Relaxed structures from a DFT study of one Ti atom on free-standing monolayer 1H-MoSe2 with O in place of one Se of the upper face

They can include metastable forms and reference structures, such as a clean host or a free molecule. Learned potentials proposed many of the starting structures, and made any amorphous part.

A slab (Mo27OSe53Ti, net moment 2 μB), relaxed in r2SCAN+rVV10:
82
Lattice="14.8664 8.5831 0 -14.8664 8.5831 0 0 0 17" pbc="T T F"
Se 0.001 0 6.41
Se 1.671 2.874 6.51
Se 4.973 2.872 6.55
Se -11.542 8.594 6.51
Se -1.667 2.837 6.571
Se -4.962 2.871 6.575
Se -6.612 5.723 6.571
Se -3.307 5.705 6.577
Se -0.005 5.719 6.556
Se 3.31 5.729 6.56
Se 6.619 5.731 6.578
Se 9.94 5.74 6.616
Se -8.25 8.586 6.561
Se -4.955 8.574 6.577
Se -1.657 8.575 6.575
Se 1.651 8.58 6.571
Se 4.948 8.59 6.578
Se 8.247 8.583 6.577
Se 11.558 8.589 6.61
Se -3.311 11.433 6.576
Se 0.006 11.434 6.575
Se 6.596 11.445 6.576
Se -6.595 11.451 6.578
Se 3.287 11.451 6.578
Se -1.651 14.297 6.609
Se 1.622 14.305 6.573
Se 4.949 14.303 6.558
Mo 1.649 0.953 8.122
Mo -6.62 3.82 8.232
Mo -3.306 3.804 8.239
Mo 0.018 3.796 8.195
Mo 3.306 3.806 8.202
Mo 6.609 3.817 8.227
Mo -11.571 6.703 8.196
Mo -8.27 6.68 8.221
Mo -4.957 6.666 8.235
Mo -1.654 6.662 8.228
Mo 1.65 6.665 8.22
Mo 4.954 6.676 8.229
Mo -9.918 9.545 8.202
Mo -6.609 9.536 8.229
Mo -3.308 9.528 8.237
Mo -0.002 9.523 8.232
Mo 3.295 9.542 8.236
Mo 6.597 9.538 8.238
Mo 13.299 9.465 8.191
Mo 9.875 9.556 8.226
Mo -1.655 12.356 8.226
Mo 1.64 12.401 8.239
Mo 4.941 12.404 8.23
Mo -0.027 15.369 8.191
Mo 8.259 6.681 8.251
Mo 11.584 6.688 8.289
Mo -4.952 12.395 8.25
O 0.163 0.098 9.273
Se 1.647 2.81 9.835
Se -11.611 8.607 9.836
Se -1.6 2.796 9.862
Se -4.973 2.876 9.892
Se 4.948 2.858 9.87
Se -9.937 5.742 9.872
Se -6.624 5.729 9.887
Se -3.298 5.709 9.896
Se 0.004 5.691 9.871
Se 3.299 5.704 9.874
Se 6.599 5.719 9.893
Se 9.906 5.719 9.911
Se -8.278 8.589 9.874
Se -4.963 8.574 9.891
Se -1.653 8.566 9.889
Se 1.649 8.566 9.886
Se 4.944 8.582 9.892
Se 8.242 8.589 9.904
Se -6.615 11.439 9.893
Se -3.308 11.426 9.903
Se 0.004 11.421 9.893
Se 3.294 11.457 9.897
Se 6.592 11.453 9.89
Se 1.618 14.385 9.863
Se 11.531 8.617 10.002
Se -1.643 14.253 10.002
Ti -1.005 16.578 10.59

A slab (Mo27OSe53Ti), relaxed in r2SCAN+rVV10:
82
Lattice="14.8664 8.5831 0 -14.8664 8.5831 0 0 0 17" pbc="T T F"
Se 0 0.004 6.245
Se -1.668 2.861 6.41
Se 1.666 2.861 6.41
Se -0.001 5.728 6.441
Se -11.561 8.592 6.418
Se 11.56 8.592 6.418
Se 0 11.417 6.448
Se -1.65 14.284 6.437
Se 1.649 14.284 6.437
Se -4.961 2.864 6.456
Se 4.96 2.864 6.455
Se -6.611 5.721 6.468
Se -3.31 5.719 6.46
Se 3.308 5.719 6.46
Se 6.609 5.721 6.468
Se 9.908 5.719 6.454
Se -8.266 8.585 6.468
Se -4.962 8.58 6.472
Se -1.658 8.578 6.465
Se 1.657 8.577 6.465
Se 4.96 8.58 6.472
Se 8.265 8.585 6.468
Se -6.608 11.442 6.471
Se -3.301 11.436 6.465
Se 3.299 11.436 6.465
Se 6.607 11.442 6.471
Se 4.957 14.302 6.454
Mo -1.594 0.931 8.014
Mo 1.593 0.931 8.014
Mo -0.001 15.359 8.001
Mo -6.604 3.813 8.124
Mo -3.295 3.799 8.104
Mo -0.001 3.795 8.07
Mo 3.294 3.799 8.104
Mo 6.603 3.813 8.123
Mo -11.568 6.701 8.091
Mo -8.268 6.673 8.12
Mo -4.957 6.669 8.125
Mo -1.651 6.663 8.113
Mo 1.65 6.662 8.113
Mo 4.955 6.669 8.125
Mo 8.267 6.673 8.12
Mo 11.567 6.701 8.091
Mo -9.939 9.543 8.108
Mo -6.615 9.535 8.127
Mo -3.307 9.533 8.126
Mo -0.001 9.526 8.121
Mo 3.306 9.533 8.127
Mo 6.614 9.535 8.127
Mo 9.938 9.543 8.108
Mo -4.95 12.4 8.121
Mo -1.625 12.372 8.104
Mo 1.623 12.373 8.104
Mo 4.948 12.4 8.121
O 0 0.053 9.089
Se -1.613 2.793 9.725
Se 1.612 2.793 9.725
Se -11.657 8.595 9.749
Se 11.656 8.594 9.749
Se -4.94 2.857 9.772
Se 4.939 2.857 9.772
Se -9.932 5.735 9.765
Se -6.613 5.722 9.78
Se -3.295 5.7 9.771
Se -0.001 5.686 9.755
Se 3.293 5.7 9.771
Se 6.612 5.722 9.78
Se 9.931 5.735 9.765
Se -8.287 8.586 9.773
Se -4.961 8.579 9.783
Se -1.653 8.566 9.776
Se 1.652 8.565 9.776
Se 4.959 8.578 9.784
Se 8.286 8.586 9.773
Se -6.607 11.446 9.779
Se -0.001 11.429 9.785
Se 6.605 11.446 9.78
Se -3.291 11.451 9.774
Se 3.29 11.451 9.774
Se -1.623 14.371 9.753
Se 1.621 14.372 9.753
Ti -0.002 16.187 10.755

A slab (Mo27OSe53Ti, net moment 2 μB), relaxed in r2SCAN+rVV10:
82
Lattice="14.8664 8.5831 0 -14.8664 8.5831 0 0 0 17" pbc="T T F"
Se -0.016 0.013 6.244
Se -1.675 2.875 6.418
Se 1.658 2.887 6.437
Se 4.966 2.891 6.449
Se 9.893 5.735 6.442
Se -11.56 8.611 6.437
Se 11.542 8.613 6.411
Se -1.658 14.307 6.41
Se 1.633 14.313 6.417
Se -4.974 2.881 6.457
Se -9.92 5.738 6.455
Se -6.618 5.74 6.472
Se -3.315 5.732 6.469
Se -0.012 5.742 6.455
Se 3.3 5.739 6.466
Se 6.596 5.746 6.467
Se -8.269 8.607 6.467
Se -4.964 8.596 6.473
Se -1.663 8.597 6.468
Se 1.641 8.6 6.472
Se 4.943 8.605 6.473
Se 8.246 8.605 6.461
Se -6.612 11.458 6.466
Se -3.312 11.456 6.46
Se -0.013 11.453 6.456
Se 3.287 11.464 6.469
Se 6.594 11.463 6.469
Mo 1.552 0.922 8.001
Mo 13.252 9.513 8.014
Mo -0.022 15.335 8.013
Mo -6.618 3.829 8.125
Mo -3.309 3.804 8.108
Mo -0.032 3.814 8.091
Mo 3.326 3.82 8.105
Mo 6.604 3.836 8.122
Mo -8.277 6.696 8.123
Mo -4.963 6.686 8.129
Mo -1.659 6.686 8.121
Mo 1.641 6.685 8.122
Mo 4.945 6.696 8.127
Mo 8.258 6.697 8.114
Mo 11.567 6.702 8.07
Mo -9.918 9.59 8.105
Mo -6.616 9.553 8.128
Mo -3.311 9.555 8.126
Mo -0.014 9.556 8.124
Mo 3.289 9.56 8.128
Mo 6.6 9.557 8.126
Mo 9.916 9.553 8.104
Mo -4.957 12.421 8.114
Mo -1.656 12.429 8.104
Mo 1.62 12.434 8.108
Mo 4.94 12.422 8.121
Mo 3.265 15.266 8.091
O 14.808 8.571 9.088
Se -1.627 2.79 9.749
Se 11.629 8.599 9.725
Se -1.625 14.389 9.725
Se 1.582 14.395 9.749
Se 1.596 2.819 9.753
Se -4.957 2.865 9.773
Se 4.956 2.885 9.786
Se -9.946 5.75 9.766
Se -6.623 5.739 9.781
Se -3.306 5.713 9.774
Se -0.014 5.714 9.765
Se 3.292 5.724 9.775
Se 6.609 5.747 9.777
Se 9.93 5.756 9.755
Se -11.651 8.591 9.755
Se -8.286 8.607 9.775
Se -4.962 8.598 9.785
Se -1.662 8.595 9.781
Se 1.638 8.597 9.78
Se 4.945 8.606 9.784
Se 8.27 8.602 9.772
Se -6.605 11.468 9.777
Se -3.302 11.479 9.772
Se -0.018 11.475 9.772
Se 3.274 11.482 9.774
Se 6.592 11.465 9.781
Ti 0.83 0.508 10.756

A slab (Mo27OSe53Ti, net moment 2 μB), relaxed in r2SCAN+rVV10:
82
Lattice="14.8664 8.5831 0 -14.8664 8.5831 0 0 0 17" pbc="T T F"
Ti -1.745 1.017 6.009
Se 0.102 17.083 7.223
Se -1.677 2.974 7.506
Se 1.687 2.857 7.58
Se -9.907 5.718 7.645
Se 0.012 5.747 7.638
Se -11.546 8.596 7.607
Se 11.514 8.568 7.598
Se 9.878 11.461 7.627
Se -4.97 14.28 7.637
Se -1.631 14.276 7.591
Se 1.653 14.276 7.603
Se -6.617 5.733 7.669
Se -3.321 5.747 7.652
Se 3.309 5.726 7.662
Se 6.604 5.723 7.67
Se -8.259 8.586 7.666
Se -4.96 8.589 7.68
Se -1.655 8.587 7.669
Se 1.654 8.588 7.673
Se 4.945 8.584 7.678
Se 8.232 8.586 7.652
Se -9.894 11.447 7.651
Se -6.61 11.437 7.672
Se -3.304 11.437 7.664
Se 0.002 11.426 7.654
Se 3.299 11.441 7.668
Se 6.591 11.445 7.67
Mo -1.536 0.891 9.133
Mo 1.56 0.911 9.179
Mo 0.035 3.791 9.248
Mo 0.006 15.355 9.177
Mo -6.614 3.818 9.316
Mo -3.327 3.806 9.276
Mo 3.3 3.792 9.291
Mo 6.608 3.814 9.326
Mo -8.275 6.681 9.322
Mo -4.96 6.677 9.329
Mo -1.653 6.666 9.308
Mo 1.651 6.671 9.319
Mo 4.952 6.673 9.331
Mo 8.272 6.68 9.311
Mo -9.929 9.541 9.304
Mo -6.616 9.537 9.335
Mo -3.302 9.54 9.332
Mo -0.002 9.535 9.328
Mo 3.297 9.542 9.336
Mo 6.603 9.536 9.329
Mo 9.901 9.563 9.283
Mo -4.952 12.399 9.319
Mo -1.635 12.41 9.298
Mo 1.636 12.409 9.306
Mo 4.942 12.408 9.322
Mo -3.274 15.236 9.251
Mo 3.279 15.267 9.263
O -0.001 0.007 10.143
Se -1.612 2.753 10.849
Se 1.611 2.768 10.902
Se -0.001 5.669 10.947
Se -11.672 8.596 10.907
Se 11.675 8.601 10.856
Se -1.59 14.387 10.906
Se 1.586 14.391 10.912
Se -4.942 2.854 10.958
Se 4.936 2.853 10.969
Se -9.956 5.748 10.962
Se -6.62 5.722 10.981
Se -3.295 5.688 10.964
Se 3.291 5.689 10.972
Se 6.62 5.727 10.979
Se -8.293 8.587 10.981
Se -4.957 8.583 10.991
Se -1.651 8.567 10.982
Se 1.646 8.574 10.988
Se 4.953 8.582 10.991
Se 8.287 8.59 10.968
Se -6.604 11.451 10.986
Se -3.284 11.468 10.975
Se -0.004 11.461 10.973
Se 3.282 11.469 10.981
Se 6.599 11.453 10.98
Se -4.914 14.327 10.952

A slab (Mo27OSe53Ti), relaxed in r2SCAN+rVV10:
82
Lattice="14.8664 8.5831 0 -14.8664 8.5831 0 0 0 17" pbc="T T F"
Se 0.551 0.32 5.737
Ti 14.097 8.139 7.374
Se -1.631 2.792 7.919
Se 1.604 2.794 7.911
Se 4.922 2.842 7.937
Se -6.628 5.716 7.946
Se -3.312 5.69 7.945
Se -0.014 5.699 7.936
Se 3.276 5.687 7.944
Se 6.586 5.711 7.945
Se 9.9 5.716 7.929
Se -11.646 8.576 7.911
Se -8.304 8.577 7.944
Se -4.978 8.57 7.948
Se -1.668 8.566 7.946
Se 1.636 8.569 7.946
Se 4.932 8.571 7.948
Se 8.249 8.583 7.943
Se 11.587 8.592 7.894
Se -6.628 11.432 7.945
Se -3.309 11.436 7.943
Se -0.004 11.431 7.935
Se 6.584 11.439 7.946
Se 9.897 11.448 7.935
Se 3.271 11.454 7.945
Se -1.632 14.323 7.894
Se 4.928 14.305 7.936
Se 1.603 14.359 7.919
Mo 1.431 0.827 9.482
Mo -1.522 0.904 9.591
Mo -3.299 3.769 9.597
Mo -0.02 3.768 9.577
Mo 3.262 3.764 9.595
Mo 6.581 3.8 9.6
Mo -8.29 6.669 9.598
Mo -4.969 6.657 9.601
Mo -1.664 6.652 9.599
Mo 1.63 6.653 9.598
Mo 4.929 6.655 9.602
Mo 8.255 6.67 9.592
Mo 11.568 6.68 9.574
Mo -9.977 9.527 9.595
Mo -6.639 9.525 9.602
Mo -3.318 9.53 9.599
Mo -0.016 9.531 9.599
Mo 3.28 9.536 9.601
Mo 6.594 9.529 9.599
Mo 9.927 9.543 9.584
Mo -4.962 12.398 9.592
Mo -1.638 12.41 9.584
Mo 1.614 12.425 9.597
Mo 4.928 12.4 9.599
Mo 8.245 12.388 9.6
Mo 3.253 15.266 9.577
Mo 0.022 15.397 9.591
O 14.839 8.568 10.634
Se 1.583 2.717 11.205
Se -0.012 5.679 11.248
Se 9.922 5.729 11.24
Se -11.723 8.596 11.205
Se 8.273 8.585 11.244
Se 11.624 8.567 11.238
Se -3.296 11.456 11.244
Se 4.911 14.317 11.248
Se -1.635 14.367 11.238
Se -1.627 2.801 11.263
Se 4.915 2.838 11.255
Se -6.63 5.714 11.256
Se -3.312 5.687 11.252
Se 3.271 5.678 11.254
Se 6.594 5.713 11.252
Se -8.315 8.578 11.254
Se -4.976 8.572 11.255
Se -1.668 8.567 11.255
Se 1.633 8.568 11.256
Se 4.935 8.572 11.255
Se -6.622 11.438 11.252
Se 6.585 11.44 11.255
Se 9.908 11.422 11.252
Se -0.021 11.453 11.252
Se 3.269 11.455 11.252
Se 1.612 14.358 11.263

A slab (Mo27OSe53Ti, net moment 2 μB), relaxed in r2SCAN+rVV10:
82
Lattice="14.8664 8.5831 0 -14.8664 8.5831 0 0 0 17" pbc="T T F"
Ti -0.001 2.156 5.891
Se -0.001 17.13 7.4
Se -1.658 2.867 7.736
Se 1.656 2.867 7.736
Se -11.561 8.581 7.713
Se 11.558 8.581 7.712
Se -1.63 14.279 7.748
Se 1.627 14.279 7.748
Se -6.612 5.725 7.785
Se -3.31 5.734 7.779
Se -0.001 5.742 7.759
Se 3.308 5.734 7.779
Se 6.609 5.725 7.785
Se -8.263 8.583 7.778
Se -4.958 8.585 7.797
Se -1.656 8.584 7.799
Se 1.653 8.584 7.799
Se 4.956 8.585 7.797
Se 8.261 8.583 7.778
Se -6.601 11.439 7.788
Se -3.298 11.439 7.791
Se -0.001 11.427 7.788
Se 3.296 11.439 7.791
Se 6.599 11.439 7.787
Se -9.892 11.451 7.76
Se 9.89 11.451 7.76
Se -4.957 14.294 7.763
Se 4.955 14.294 7.763
Mo -13.313 9.457 9.295
Mo 13.311 9.458 9.295
Mo -3.316 3.805 9.414
Mo -0.001 3.832 9.413
Mo 3.314 3.805 9.414
Mo -8.275 6.675 9.433
Mo -4.959 6.672 9.447
Mo -1.647 6.664 9.443
Mo 1.645 6.664 9.443
Mo 4.956 6.673 9.447
Mo 8.273 6.675 9.433
Mo -9.941 9.543 9.409
Mo -6.619 9.535 9.447
Mo 6.617 9.535 9.447
Mo 9.939 9.543 9.409
Mo -8.258 12.396 9.438
Mo -4.949 12.401 9.441
Mo -1.64 12.402 9.438
Mo 1.637 12.402 9.438
Mo 4.947 12.401 9.441
Mo 8.256 12.396 9.438
Mo -3.282 15.265 9.387
Mo -0.001 15.34 9.365
Mo 3.28 15.265 9.387
Mo -3.307 9.538 9.456
Mo -0.001 9.533 9.457
Mo 3.305 9.538 9.456
O -0.002 17.143 10.297
Se -1.619 2.759 11.019
Se 1.617 2.759 11.019
Se -11.672 8.592 11.023
Se 11.67 8.592 11.023
Se -6.622 5.721 11.096
Se -3.301 5.691 11.093
Se -0.001 5.694 11.102
Se 3.298 5.692 11.093
Se 6.619 5.721 11.096
Se 9.947 5.742 11.078
Se -8.302 8.586 11.086
Se -4.966 8.58 11.108
Se -1.656 8.57 11.109
Se 1.653 8.57 11.109
Se 4.964 8.58 11.108
Se 8.3 8.586 11.086
Se -9.926 11.433 11.082
Se -6.607 11.448 11.1
Se 6.605 11.448 11.1
Se 9.924 11.433 11.082
Se -3.294 11.461 11.105
Se -0.001 11.453 11.107
Se 3.292 11.461 11.105
Se 4.917 14.325 11.078
Se -1.608 14.371 11.058
Se 1.606 14.371 11.058

A slab (Mo27OSe53Ti), relaxed in r2SCAN+rVV10:
82
Lattice="14.8664 8.5831 0 -14.8664 8.5831 0 0 0 17" pbc="T T F"
Se -1.655 3.018 6.58
Se 11.472 8.516 6.617
Se 1.642 2.8 6.748
Se -4.964 2.88 6.655
Se 4.935 2.865 6.725
Se -9.902 5.716 6.671
Se -6.607 5.742 6.668
Se 0.01 5.741 6.709
Se 3.288 5.685 6.731
Se 6.593 5.709 6.713
Se -3.317 5.779 6.674
Se -11.576 8.589 6.7
Se -8.259 8.599 6.692
Se -4.952 8.625 6.699
Se -1.653 8.607 6.71
Se 1.641 8.579 6.711
Se 4.932 8.555 6.696
Se 8.216 8.558 6.668
Se 3.298 11.429 6.688
Se 6.599 11.433 6.668
Se -6.611 11.462 6.717
Se -3.285 11.475 6.734
Se -0.01 11.452 6.723
Se -4.952 14.294 6.723
Se 1.646 14.296 6.696
Se 14.776 8.618 6.753
Se -1.611 14.33 6.753
Mo -1.882 1.145 8.179
Mo -6.615 3.825 8.316
Mo -3.307 3.864 8.312
Mo -8.256 6.677 8.333
Mo -4.968 6.707 8.34
Mo 6.588 9.528 8.336
Mo 9.867 9.528 8.297
Mo 4.959 12.39 8.331
Mo 3.323 15.243 8.34
Mo -0.015 3.827 8.355
Mo 3.28 3.781 8.4
Mo 6.596 3.812 8.379
Mo -1.661 6.694 8.356
Mo 1.65 6.677 8.377
Mo 4.943 6.659 8.373
Mo 8.247 6.671 8.362
Mo -13.219 9.443 8.391
Mo -9.909 9.529 8.363
Mo -6.611 9.55 8.361
Mo 0 9.542 8.375
Mo 3.299 9.529 8.357
Mo -3.3 9.557 8.374
Mo -4.957 12.402 8.385
Mo -1.632 12.422 8.402
Mo 1.668 12.387 8.362
Mo -3.302 15.251 8.38
Mo 0.083 15.265 8.394
O 0.516 16.846 9.73
Se 1.592 2.778 10.044
Se -4.968 2.868 9.955
Se -1.671 2.922 10.019
Se -6.61 5.721 9.987
Se -3.33 5.747 9.995
Se -0.01 5.734 10.018
Se 3.291 5.706 10.039
Se 6.601 5.723 10.032
Se 9.897 5.724 10.032
Se -11.523 8.546 10.021
Se -8.253 8.571 10.009
Se -4.962 8.597 10.018
Se -1.655 8.589 10.029
Se 1.655 8.587 10.029
Se 4.951 8.579 10.013
Se 8.24 8.596 9.995
Se 11.505 8.577 10.045
Se -9.917 11.425 10.039
Se -6.615 11.442 10.034
Se 0.021 11.447 10.038
Se 3.326 11.435 10.008
Se 6.613 11.445 9.982
Se -3.296 11.458 10.044
Se 1.713 14.268 10.028
Se 4.974 14.292 9.993
Se -1.603 14.37 10.059
Ti 13.955 9.084 10.421

A slab (Mo27OSe53Ti, net moment 2 μB), relaxed in r2SCAN+rVV10:
82
Lattice="14.8664 8.5831 0 -14.8664 8.5831 0 0 0 17" pbc="T T F"
Se -14.634 8.461 6.564
Se 1.706 2.84 6.918
Se -3.275 5.954 6.896
Se -11.435 8.55 6.889
Se 8.083 8.461 6.896
Se 1.755 14.229 6.89
Se -1.595 14.287 6.918
Se -1.62 2.946 6.983
Se -9.824 5.684 6.958
Se -6.548 5.717 7.007
Se 3.303 5.699 6.982
Se 6.568 5.662 6.983
Se 0.02 5.764 6.984
Se 11.516 8.531 6.983
Se -8.198 8.569 6.971
Se -4.934 8.649 7
Se 1.669 8.59 6.979
Se 4.92 8.55 7
Se -1.609 8.665 6.983
Se -9.882 11.414 6.961
Se -6.594 11.444 6.979
Se 3.357 11.416 6.971
Se 6.652 11.414 7.007
Se -3.274 11.474 6.982
Se 0.052 11.452 6.961
Se -4.972 14.285 6.984
Se -4.9 2.841 7.054
Ti -1.075 0.632 8.438
Mo -13.144 9.433 8.483
Mo 0.135 15.267 8.484
Mo 0.104 3.825 8.605
Mo 3.322 3.761 8.615
Mo -11.502 6.653 8.567
Mo -8.208 6.673 8.639
Mo 1.667 6.689 8.64
Mo -9.866 9.505 8.613
Mo 0.045 9.577 8.642
Mo -8.261 12.357 8.642
Mo -4.949 12.396 8.64
Mo -1.585 12.427 8.615
Mo 1.712 12.393 8.613
Mo 4.994 12.373 8.639
Mo -3.25 15.181 8.606
Mo -3.169 1.842 8.672
Mo -6.596 3.821 8.672
Mo -3.232 4.285 8.672
Mo 4.937 6.632 8.652
Mo 8.189 6.627 8.651
Mo -4.917 6.753 8.665
Mo -1.634 6.779 8.651
Mo 9.55 9.258 8.672
Mo 3.3 9.531 8.65
Mo 6.57 9.483 8.665
Mo -6.594 9.561 8.65
Mo -3.265 9.592 8.652
O -14.63 8.46 9.552
Se 1.668 2.722 10.225
Se -11.565 8.545 10.232
Se 1.695 14.343 10.232
Se -1.513 14.378 10.225
Se -4.907 2.845 10.304
Se -1.582 2.94 10.279
Se 6.567 5.65 10.316
Se -9.887 5.72 10.271
Se -6.574 5.736 10.312
Se 0.031 5.727 10.28
Se 3.288 5.664 10.293
Se 4.906 8.545 10.315
Se 11.539 8.501 10.279
Se -8.24 8.575 10.301
Se 1.662 8.586 10.312
Se -4.937 8.663 10.315
Se -1.599 8.673 10.316
Se -9.912 11.393 10.287
Se 3.33 11.45 10.301
Se 6.623 11.427 10.312
Se -6.594 11.452 10.312
Se -3.251 11.505 10.293
Se 0.055 11.488 10.288
Se -4.934 14.294 10.28
Se -3.266 5.964 10.436
Se 8.079 8.447 10.436

A slab (Mo27OSe53Ti, net moment 2 μB), relaxed in r2SCAN+rVV10:
82
Lattice="14.8664 8.5831 0 -14.8664 8.5831 0 0 0 17" pbc="T T F"
Se -0.002 16.329 6.054
Se -1.729 14.219 7.431
Se 1.727 14.219 7.43
Se -1.675 2.889 7.477
Se 1.672 2.888 7.476
Se -11.494 8.64 7.538
Se 11.492 8.64 7.538
Ti -0.001 0.871 7.588
Se -9.873 5.723 7.571
Se -6.601 5.731 7.616
Se -3.321 5.737 7.611
Se -0.001 5.723 7.607
Se 3.319 5.736 7.61
Se 6.599 5.731 7.616
Se 9.871 5.723 7.571
Se -8.233 8.595 7.612
Se -4.954 8.59 7.623
Se -1.656 8.575 7.605
Se 1.654 8.574 7.605
Se 4.952 8.59 7.622
Se 8.231 8.595 7.612
Se -6.615 11.445 7.611
Se -3.322 11.423 7.575
Se -0.001 11.409 7.561
Se 3.32 11.423 7.575
Se 6.614 11.445 7.611
Se -9.889 11.45 7.633
Se 9.887 11.45 7.633
Mo -0.001 15.303 8.85
Mo -1.875 1.081 9.243
Mo 1.872 1.081 9.243
Mo -0.001 3.769 9.217
Mo -11.579 6.707 9.152
Mo 11.577 6.707 9.153
Mo -4.949 12.401 9.242
Mo -1.653 12.411 9.191
Mo 1.652 12.411 9.191
Mo 4.947 12.401 9.241
Mo -6.618 3.831 9.279
Mo -3.292 3.824 9.259
Mo 3.29 3.824 9.258
Mo 6.616 3.831 9.279
Mo -8.252 6.691 9.265
Mo -4.957 6.684 9.28
Mo -1.661 6.669 9.265
Mo 1.659 6.669 9.265
Mo 4.955 6.684 9.28
Mo 8.25 6.691 9.265
Mo -9.877 9.525 9.282
Mo -6.598 9.546 9.281
Mo -3.293 9.546 9.267
Mo -0.001 9.532 9.253
Mo 3.291 9.546 9.266
Mo 6.596 9.546 9.281
Mo 9.875 9.525 9.282
O -0.002 0.094 9.472
Se -1.525 14.452 10.709
Se 1.523 14.452 10.709
Se -4.954 2.867 10.923
Se -1.644 2.854 10.945
Se 1.642 2.853 10.944
Se 4.952 2.867 10.923
Se -6.618 5.735 10.938
Se -3.306 5.716 10.931
Se -0.001 5.681 10.891
Se 3.304 5.716 10.931
Se 6.616 5.735 10.938
Se -11.56 8.514 10.945
Se 11.557 8.514 10.945
Se -8.241 8.581 10.946
Se -4.939 8.599 10.936
Se -1.643 8.585 10.923
Se 1.642 8.585 10.923
Se 4.937 8.599 10.935
Se 8.239 8.581 10.945
Se -6.585 11.466 10.928
Se -3.271 11.49 10.898
Se -0.001 11.487 10.868
Se 3.27 11.489 10.897
Se 6.583 11.466 10.928
Se -4.899 14.327 10.864
Se 4.897 14.327 10.864

A slab (Mo27OSe53Ti), relaxed in r2SCAN+rVV10:
82
Lattice="14.8664 8.5831 0 -14.8664 8.5831 0 0 0 17" pbc="T T F"
Se 0.024 0.123 6.408
Se 1.69 2.92 6.628
Se -11.529 8.589 6.631
Se -1.679 2.882 6.669
Se 4.981 2.882 6.698
Se -6.614 5.696 6.746
Se -3.313 5.714 6.733
Se 0.007 5.758 6.696
Se 3.326 5.759 6.722
Se -8.251 8.571 6.716
Se -4.964 8.568 6.734
Se -1.644 8.587 6.74
Se -6.598 11.446 6.743
Se 1.654 14.255 6.66
Se 4.955 14.286 6.722
Se 6.626 5.743 6.756
Se 11.583 8.53 6.799
Se 1.663 8.609 6.757
Se 4.969 8.607 6.778
Se 8.287 8.589 6.794
Se -3.299 11.445 6.779
Se 6.602 11.435 6.777
Se 9.907 11.409 6.768
Se -0.023 11.452 6.79
Se 3.273 11.455 6.784
Se -4.927 14.309 6.807
Se -1.651 14.292 6.803
Mo 0.053 15.503 8.141
Mo 1.629 0.966 8.205
Mo -1.507 0.961 8.273
Mo 0.01 3.818 8.31
Mo 3.311 3.822 8.344
Mo -11.596 6.699 8.322
Mo -9.925 9.547 8.34
Mo -3.292 3.802 8.388
Mo 6.607 3.814 8.392
Mo -8.277 6.672 8.387
Mo -4.965 6.66 8.395
Mo -1.648 6.666 8.38
Mo 1.657 6.677 8.383
Mo 4.96 6.682 8.412
Mo 8.259 6.676 8.439
Mo -6.621 9.528 8.389
Mo -3.314 9.502 8.398
Mo -0.001 9.528 8.423
Mo 3.302 9.547 8.434
Mo 6.621 9.541 8.445
Mo 9.95 9.529 8.444
Mo -4.972 12.377 8.434
Mo 1.609 12.424 8.436
Mo 4.94 12.411 8.419
Mo 8.261 12.39 8.424
Mo -1.661 12.364 8.479
Mo -3.273 15.195 8.503
O 0.094 0.093 9.285
Se 1.635 2.806 9.945
Se -11.645 8.617 9.947
Se -1.582 2.822 9.986
Se 4.934 2.852 10.017
Se -3.295 5.707 10.044
Se 0.008 5.688 10.015
Se 3.295 5.7 10.038
Se -9.969 5.765 10.033
Se -8.3 8.588 10.028
Se 1.507 14.481 9.991
Se -4.926 2.865 10.076
Se -6.625 5.728 10.059
Se 6.594 5.708 10.074
Se -4.978 8.559 10.051
Se -1.658 8.551 10.06
Se 1.652 8.561 10.072
Se 4.956 8.581 10.087
Se 8.288 8.585 10.102
Se 11.756 8.571 10.123
Se -6.638 11.419 10.067
Se -3.348 11.358 10.079
Se 0.007 11.423 10.106
Se 3.282 11.477 10.084
Se 6.599 11.462 10.087
Se -4.995 14.279 10.106
Se -1.943 13.991 10.491
Ti -0.781 16.066 10.592

A slab (Mo27OSe53Ti, net moment 2 μB), relaxed in r2SCAN+rVV10:
82
Lattice="14.8664 8.5831 0 -14.8664 8.5831 0 0 0 17" pbc="T T F"
Se -0.087 0.438 6.253
Se 1.899 14.004 6.483
Se 1.674 3.095 6.604
Se -1.732 3.028 6.691
Se -11.677 8.512 6.69
Se 5.084 14.193 6.725
Se 4.948 2.856 6.754
Se -6.587 5.673 6.839
Se 6.616 5.719 6.85
Se -3.337 5.755 6.826
Se -0.021 5.842 6.77
Se 3.325 5.795 6.801
Se -8.284 8.545 6.78
Se -4.985 8.577 6.833
Se -6.612 11.429 6.848
Se 3.349 11.354 6.845
Se 11.573 8.47 6.915
Se -1.682 8.615 6.85
Se 1.649 8.624 6.855
Se 4.995 8.579 6.869
Se 8.308 8.556 6.908
Se -0.081 11.44 6.889
Se 6.651 11.378 6.866
Se 9.912 11.379 6.87
Se -3.287 11.48 6.948
Se -4.942 14.261 6.895
Se -1.404 14.459 7.337
Mo 0.87 15.848 7.714
Mo 1.523 1.212 8.183
Mo -1.571 1.143 8.288
Mo 3.404 15.079 8.319
Mo 3.283 3.84 8.399
Mo -0.004 3.898 8.36
Mo -9.988 9.507 8.376
Mo -3.306 3.836 8.474
Mo -8.273 6.638 8.459
Mo 8.248 6.637 8.546
Mo -4.977 6.67 8.496
Mo -1.672 6.697 8.48
Mo 1.645 6.698 8.468
Mo 4.958 6.672 8.504
Mo -6.664 9.502 8.476
Mo -3.354 9.503 8.521
Mo -0.023 9.531 8.531
Mo 3.331 9.511 8.528
Mo 1.642 12.303 8.452
Mo -8.302 12.365 8.47
Mo 4.992 12.369 8.488
Mo 8.277 12.362 8.522
Mo 6.639 9.503 8.551
Mo 9.973 9.498 8.555
Mo -5.01 12.371 8.567
Mo -1.654 12.346 8.684
Mo -3.419 15.127 8.694
O 0.051 0.176 9.198
Ti -0.894 15.677 9.55
Se 1.473 14.418 9.845
Se -11.774 8.563 9.87
Se 1.602 2.878 10.03
Se -1.584 2.896 10.069
Se -6.629 5.713 10.149
Se -3.312 5.724 10.146
Se -0.006 5.726 10.101
Se 3.282 5.696 10.116
Se -8.379 8.565 10.086
Se -9.994 11.379 10.066
Se 4.937 14.292 10.134
Se -4.91 2.849 10.175
Se 6.557 5.665 10.164
Se -5.03 8.554 10.16
Se -1.682 8.56 10.173
Se 1.652 8.558 10.166
Se 4.968 8.553 10.196
Se 8.303 8.554 10.208
Se 11.824 8.601 10.173
Se -3.393 11.327 10.224
Se -6.702 11.381 10.161
Se 0.056 11.399 10.226
Se 3.311 11.447 10.151
Se 6.621 11.428 10.185
Se 9.761 5.647 10.29
Se -2.027 13.965 10.747
